Relaxed structures from a DFT study of the aqueous cleavage of the Si-N bond of Si(NH2)2(OH)-NH2 (a cluster model of silicon nitride) by F⁻; 3 further explicit waters

They can include metastable forms and fragments. Learned potentials proposed many of the starting structures.

The reactants' complex (1 F, 13 H, 3 N, 4 O and 1 Si atoms, charge -1, singlet), relaxed in B3LYP-D4 in a continuum of water:
22
pbc="F F F"
N 1.248 -0.908 1.482
Si 1.493 0.245 0.222
N 0.894 1.732 0.893
O 0.629 -0.028 -1.15
N 3.117 0.118 -0.315
F -1.936 -0.356 -0.9
O -1.955 1.351 1.165
O -3.492 -0.495 -2.984
O -1.189 -2.344 0.736
H 0.913 -0.581 2.387
H 1.94 -1.644 1.612
H 0.878 2.535 0.262
H 1.3 2.032 1.781
H -0.362 -0.115 -1.078
H 3.873 0.246 0.355
H 3.376 0.51 -1.219
H -2.058 0.727 0.408
H -0.983 1.529 1.165
H -2.907 -0.51 -3.755
H -2.879 -0.442 -2.2
H -1.558 -1.674 0.113
H -0.341 -1.929 1.02

The products' complex (1 F, 13 H, 3 N, 4 O and 1 Si atoms, charge -1, singlet), relaxed in B3LYP-D4 in a continuum of water:
22
pbc="F F F"
N 0.185 -1.301 2.401
Si -0.722 -0.082 1.573
N -1.603 -0.917 0.35
O 0.205 1.146 1.187
N 0.027 0.192 -2.842
F -1.948 0.456 2.537
O -0.801 2.93 -0.478
O 1.906 0.411 -0.784
O 2.032 -2.148 0.334
H -0.325 -2.106 2.765
H 0.856 -0.985 3.101
H -1.064 -1.357 -0.394
H -2.41 -0.445 -0.057
H 1.404 -1.957 1.073
H -0.775 0.763 -2.563
H -0.318 -0.765 -2.945
H -0.434 2.261 0.18
H -1.187 3.629 0.069
H 1.322 0.722 -0.037
H 1.276 0.331 -1.554
H 2.073 -1.284 -0.141
H 0.301 0.508 -3.775

An intermediate (1 F, 13 H, 3 N, 4 O and 1 Si atoms, charge -1, singlet), relaxed in B3LYP-D4 in a continuum of water:
22
pbc="F F F"
N -0.905 -0.032 -1.336
Si -0.145 -1.234 -0.274
N -0.652 -2.895 -0.21
O 1.125 -1.629 -1.437
N 1.023 -0.6 0.909
F -1.45 -0.847 0.932
O 2.155 1.862 0.479
O -0.289 2.587 -0.646
O -1.775 1.765 1.626
H -0.72 -0.168 -2.329
H -1.909 0.085 -1.208
H -1.559 -3.143 0.174
H -0.36 -3.544 -0.934
H 1.689 -0.874 -1.653
H 1.895 -1.13 0.929
H 0.672 -0.537 1.865
H 2.327 2.221 1.362
H 1.725 0.959 0.644
H -0.477 1.649 -0.952
H 0.609 2.509 -0.255
H -1.289 2.188 0.885
H -1.688 0.807 1.427

An intermediate (1 F, 13 H, 3 N, 4 O and 1 Si atoms, charge -1, singlet), relaxed in B3LYP-D4 in a continuum of water:
22
pbc="F F F"
N 1.285 2.512 0.914
Si 0.925 0.823 0.827
N 1.724 -0.306 -0.252
O -0.365 0.229 1.693
N -0.321 1.282 -0.725
F 2.059 0.482 2.078
O -1.978 -1.444 0.498
O -1.921 -0.95 -2.016
O 0.303 -2.787 0.097
H 0.706 3.236 0.501
H 1.838 2.872 1.687
H 1.66 -0.167 -1.259
H 2.687 -0.538 -0.011
H -1.034 -0.381 1.238
H 0.159 1.796 -1.469
H -1.085 1.883 -0.404
H -0.771 0.468 -1.174
H -2.759 -1.799 0.943
H -1.351 -1.637 -2.391
H -2.018 -1.2 -1.026
H -0.599 -2.399 0.285
H 0.856 -1.975 -0.031
